Relaxed structures: Fd-3m C(111) on P21/m HfSe3(001)

11 cells of C(111) on 3 of HfSe3(001), with [2-31] along [1-10]; the film is strained by +2.0% and −2.4% in the plane and +0.2% along its normal. The learned potential PET-MAD placed the film on the substrate, for up to three pairs of terminations. DFT then relaxed up to 6 Å on each side of the interface, with the rest of the substrate held and the rest of the film rigid, and the same atoms of each slab alone.

The interface (C154H11Hf18Se54), relaxed in r2SCAN+rVV10:
237
Lattice="3.723 5.3766 0 -7.4461 5.3766 0 0 0 53.76" pbc="T T F"
Se -2.799 2.143 6.549
Se 0.925 2.143 6.549
Se -6.514 5.163 6.528
Se -2.791 5.163 6.528
Se 0.932 5.163 6.528
Se -2.799 7.519 6.549
Hf -0.933 0.96 8.15
Hf -4.657 6.336 8.15
Hf -0.933 6.336 8.15
Se -4.654 3.65 9.139
Se -0.93 3.65 9.139
Se -4.654 9.026 9.139
Se -6.516 6.333 10.119
Se -2.793 6.333 10.119
Se 0.93 6.333 10.119
Hf -2.792 3.645 11.107
Hf 0.931 3.645 11.107
Hf -2.792 9.022 11.107
Se -0.931 2.452 12.704
Se -4.654 4.816 12.736
Se -0.931 4.816 12.736
Se 2.792 4.816 12.736
Se -4.654 7.828 12.704
Se -0.931 7.828 12.704
Se -6.515 6.39 15.947
Se -2.792 6.39 15.947
Se 0.931 6.39 15.947
Se -2.792 3.378 15.979
Se 0.931 3.378 15.979
Se -2.792 8.754 15.979
Hf -0.931 2.184 17.576
Hf -4.654 7.561 17.576
Hf -0.931 7.561 17.576
Se -4.654 4.875 18.555
Se -0.931 4.875 18.555
Se 2.792 4.875 18.555
Se -2.792 2.185 19.543
Se 0.931 2.185 19.543
Se -2.792 7.561 19.543
Hf -6.515 4.876 20.522
Hf -2.792 4.876 20.522
Hf 0.931 4.876 20.522
Se -4.654 3.683 22.119
Se -0.931 3.683 22.119
Se -4.654 9.059 22.119
Se -4.654 6.047 22.151
Se -0.931 6.047 22.151
Se 2.792 6.047 22.151
Se -2.792 2.244 25.362
Se 0.931 2.244 25.362
Se -2.792 4.609 25.394
Se 0.931 4.609 25.394
Se -2.792 7.621 25.362
Se -2.792 9.985 25.394
Hf -4.654 3.415 26.992
Hf -0.931 3.415 26.992
Hf -4.654 8.792 26.992
Se -0.805 0.674 27.95
Se -1.074 6.155 27.981
Se -4.643 6.106 28.216
Se -2.732 3.438 28.91
Se 0.873 3.365 28.907
Se -2.794 8.799 29.008
Hf 0.932 6.067 29.631
Hf -6.658 5.945 30.23
Hf -2.639 6.303 30.298
Se 2.522 4.549 31.318
Se -0.634 7.701 31.306
Se -1.232 1.899 31.359
Se -4.544 4.818 31.363
Se -0.634 4.911 31.417
Se -4.79 7.455 31.358
C -1.742 1.525 33.322
C 2.287 4.464 33.346
C -0.141 5.385 33.337
C -6.841 5.906 33.31
C -2.49 6.38 33.3
C -0.467 7.833 33.328
C 0.245 2.975 33.41
C -2.138 3.936 33.419
C -4.516 4.916 33.355
C -4.842 7.381 33.353
C -2.808 8.832 33.359
C 0.469 6.711 33.742
C 1.138 1.835 33.782
C -1.207 2.837 33.816
C -3.592 3.772 33.789
C 0.806 4.275 33.796
C -5.978 4.76 33.787
C -1.602 5.253 33.83
C 2.878 5.762 33.792
C -3.926 6.232 33.79
C -1.932 7.684 33.782
C -4.247 8.688 33.804
C 1.155 1.841 35.379
C -1.216 2.825 35.389
C -3.599 3.785 35.377
C 0.817 4.297 35.376
C -5.958 4.773 35.372
C -1.568 5.266 35.383
C 2.852 5.758 35.367
C -3.933 6.239 35.369
C 0.476 6.72 35.352
C -1.897 7.7 35.366
C -4.271 8.686 35.375
C -0.307 1.686 35.882
C -2.687 2.654 35.876
C 1.715 3.153 35.881
C -0.653 4.132 35.883
C -3.029 5.101 35.881
C 1.384 5.597 35.876
C -5.393 6.078 35.88
C -0.994 6.569 35.877
C -3.36 7.546 35.876
C -1.334 9.01 35.879
C -3.697 9.992 35.877
C -0.311 1.687 37.424
C -2.68 2.665 37.424
C 1.72 3.153 37.424
C -0.65 4.131 37.424
C -3.019 5.109 37.424
C 1.381 5.597 37.424
C -5.388 6.086 37.424
C -0.988 6.575 37.424
C -3.357 7.552 37.424
C -1.327 9.019 37.424
C -3.696 9.996 37.424
C -1.778 1.526 37.939
C 0.253 2.992 37.939
C -2.116 3.97 37.939
C 2.284 4.459 37.939
C -4.486 4.948 37.939
C -0.086 5.436 37.939
C -6.855 5.925 37.939
C -2.455 6.414 37.939
C -4.824 7.391 37.939
C -0.424 7.88 37.939
C -2.793 8.858 37.939
C -1.778 1.524 39.482
C 0.253 2.99 39.482
C -2.116 3.968 39.482
C 2.284 4.457 39.482
C -4.486 4.946 39.482
C -0.086 5.434 39.482
C -6.855 5.923 39.482
C -2.455 6.412 39.482
C -4.824 7.389 39.482
C -0.424 7.878 39.482
C -2.793 8.856 39.482
C 1.155 1.852 39.997
C -1.214 2.829 39.997
C -3.583 3.807 39.997
C 0.817 4.296 39.997
C -5.952 4.785 39.997
C -1.552 5.273 39.997
C 2.848 5.762 39.997
C -3.921 6.251 39.997
C 0.478 6.74 39.997
C -1.891 7.717 39.997
C -4.26 8.695 39.997
C 1.155 1.85 41.54
C -1.214 2.828 41.54
C -3.583 3.805 41.54
C 0.817 4.294 41.54
C -5.952 4.783 41.54
C -1.552 5.271 41.54
C 2.848 5.76 41.54
C -3.921 6.249 41.54
C 0.479 6.738 41.54
C -1.891 7.715 41.54
C -4.26 8.693 41.54
C -0.311 1.689 42.055
C -2.68 2.667 42.055
C 1.719 3.155 42.055
C -0.65 4.133 42.055
C -3.019 5.11 42.055
C 1.381 5.599 42.055
C -5.388 6.088 42.055
C -0.988 6.577 42.055
C -3.357 7.554 42.055
C -1.327 9.021 42.055
C -3.696 9.998 42.055
C -0.307 1.694 43.591
C -2.677 2.672 43.591
C 1.723 3.16 43.591
C -5.046 3.649 43.591
C -0.646 4.138 43.591
C -3.015 5.115 43.591
C 1.385 5.604 43.591
C -5.384 6.093 43.591
C -0.984 6.582 43.591
C -3.354 7.559 43.591
C -3.692 10.003 43.591
C -1.773 1.535 44.105
C 0.258 3.001 44.105
C -2.111 3.979 44.105
C 2.288 4.468 44.105
C -4.481 4.956 44.105
C -0.081 5.445 44.105
C -6.85 5.934 44.105
C -2.45 6.423 44.105
C -4.819 7.4 44.105
C -0.419 7.889 44.105
C -2.788 8.867 44.105
C -1.77 1.538 45.646
C 0.261 3.005 45.646
C -2.108 3.982 45.646
C 2.292 4.471 45.646
C -4.477 4.96 45.646
C -0.077 5.449 45.646
C -6.846 5.937 45.646
C -2.446 6.426 45.646
C -4.816 7.404 45.646
C -0.416 7.892 45.646
C -2.785 8.87 45.646
C 1.167 1.869 46.13
C -1.202 2.847 46.13
C -3.572 3.824 46.13
C 0.828 4.313 46.13
C -5.941 4.802 46.13
C -1.541 5.29 46.13
C 2.859 5.779 46.13
C -3.91 6.268 46.13
C 0.49 6.757 46.13
C -1.879 7.734 46.13
C -4.249 8.712 46.13
H 1.171 1.872 47.23
H -1.198 2.849 47.23
H -3.567 3.827 47.23
H 0.833 4.316 47.23
H -5.936 4.805 47.23
H -1.537 5.293 47.23
H 2.864 5.782 47.23
H -3.906 6.271 47.23
H 0.494 6.76 47.23
H -1.875 7.737 47.23
H -4.244 8.715 47.23

The strained slab of Fd-3m C(111) alone (C154H11), relaxed in r2SCAN+rVV10:
165
Lattice="3.723 5.3766 0 -7.4461 5.3766 0 0 0 28" pbc="T T F"
C 0.452 1.725 6.944
C -1.948 2.708 6.916
C -0.448 2.893 6.93
C -2.843 3.876 6.928
C -0.066 0.437 6.961
C -2.321 5.166 6.95
C -3.181 6.325 6.995
C -2.62 7.593 7.013
C -3.487 8.759 7.012
C -2.93 10.029 7.006
C 0.05 4.161 7.142
C 1.284 6.821 7.152
C -0.903 5.285 7.556
C 2.244 5.7 7.574
C -4.19 3.699 7.69
C 1.459 4.343 7.711
C -5.28 4.817 7.702
C -4.548 6.16 7.689
C -0.118 6.625 7.708
C -5.639 7.273 7.697
C -1.223 7.743 7.705
C -4.883 8.607 7.692
C 1.226 1.83 9.241
C -3.652 3.765 9.22
C -5.884 4.758 9.237
C -1.48 5.227 9.203
C 2.759 5.772 9.184
C -3.99 6.213 9.216
C -1.824 7.686 9.241
C -4.322 8.662 9.217
C -1.222 2.804 9.339
C 0.911 4.264 9.27
C 0.391 6.685 9.27
C -3.025 5.072 9.645
C -3.715 9.984 9.638
C -0.32 1.676 9.653
C -2.7 2.635 9.689
C -0.626 4.09 9.716
C -3.364 7.524 9.654
C 1.734 3.126 9.82
C 1.36 5.586 9.783
C -5.391 6.059 9.814
C -1.004 6.534 9.807
C -1.33 8.989 9.815
C -0.312 1.664 11.297
C -2.681 2.641 11.297
C 1.719 3.13 11.297
C -0.65 4.107 11.297
C -3.019 5.085 11.297
C 1.381 5.574 11.297
C -5.388 6.063 11.297
C -0.989 6.551 11.297
C -3.358 7.529 11.297
C -1.327 8.995 11.297
C -3.696 9.973 11.297
C -1.778 1.503 11.812
C 0.252 2.969 11.812
C -2.117 3.947 11.812
C 2.283 4.435 11.812
C -4.486 4.924 11.812
C -0.086 5.413 11.812
C -6.855 5.902 11.812
C -2.455 6.39 11.812
C -4.824 7.368 11.812
C -0.425 7.857 11.812
C -2.794 8.834 11.812
C -1.778 1.501 13.355
C 0.252 2.967 13.355
C -2.117 3.945 13.355
C 2.283 4.433 13.355
C -4.486 4.922 13.355
C -0.086 5.411 13.355
C -6.855 5.9 13.355
C -2.455 6.388 13.355
C -4.824 7.366 13.355
C -0.424 7.855 13.355
C -2.794 8.832 13.355
C 1.155 1.828 13.87
C -1.214 2.806 13.87
C -3.583 3.784 13.87
C 0.816 4.272 13.87
C -5.953 4.761 13.87
C -1.553 5.25 13.87
C 2.847 5.739 13.87
C -3.922 6.228 13.87
C 0.478 6.716 13.87
C -1.891 7.694 13.87
C -4.26 8.671 13.87
C 1.155 1.826 15.412
C -1.214 2.804 15.412
C -3.583 3.782 15.412
C 0.816 4.27 15.412
C -5.953 4.759 15.412
C -1.553 5.248 15.412
C 2.847 5.737 15.412
C -3.922 6.226 15.412
C 0.478 6.714 15.412
C -1.891 7.692 15.412
C -4.26 8.669 15.412
C -0.312 1.666 15.928
C -2.681 2.643 15.928
C 1.719 3.132 15.928
C -0.65 4.109 15.928
C -3.019 5.087 15.928
C 1.381 5.576 15.928
C -5.389 6.065 15.928
C -0.989 6.553 15.928
C -3.358 7.531 15.928
C -1.327 8.997 15.928
C -3.696 9.975 15.928
C -0.308 1.671 17.464
C -2.677 2.648 17.464
C 1.723 3.137 17.464
C -0.646 4.114 17.464
C -3.016 5.092 17.464
C 1.384 5.581 17.464
C -5.385 6.07 17.464
C -0.985 6.558 17.464
C -3.354 7.536 17.464
C -1.323 9.002 17.464
C -3.693 9.98 17.464
C -1.774 1.512 17.977
C 0.257 2.978 17.977
C -2.112 3.955 17.977
C 2.288 4.444 17.977
C -4.481 4.933 17.977
C -0.081 5.422 17.977
C -6.85 5.91 17.977
C -2.45 6.399 17.977
C -4.82 7.377 17.977
C -0.42 7.866 17.977
C -2.789 8.843 17.977
C -1.77 1.515 19.518
C 0.261 2.981 19.518
C -2.109 3.959 19.518
C 2.291 4.447 19.518
C -4.478 4.936 19.518
C -0.078 5.425 19.518
C -6.847 5.914 19.518
C -2.447 6.403 19.518
C -4.816 7.38 19.518
C -0.416 7.869 19.518
C -2.786 8.847 19.518
C 1.166 1.846 20.003
C -1.203 2.823 20.003
C -3.572 3.801 20.003
C 0.828 4.29 20.003
C -5.941 4.778 20.003
C -1.541 5.267 20.003
C 2.858 5.756 20.003
C -3.911 6.245 20.003
C 0.489 6.733 20.003
C -1.88 7.711 20.003
C -4.249 8.689 20.003
H 1.171 1.848 21.103
H -1.198 2.826 21.103
H -3.568 3.804 21.103
H 0.832 4.292 21.103
H -5.937 4.781 21.103
H -1.537 5.27 21.103
H 2.863 5.759 21.103
H -3.906 6.247 21.103
H 0.494 6.736 21.103
H -1.875 7.714 21.103
H -4.245 8.691 21.103
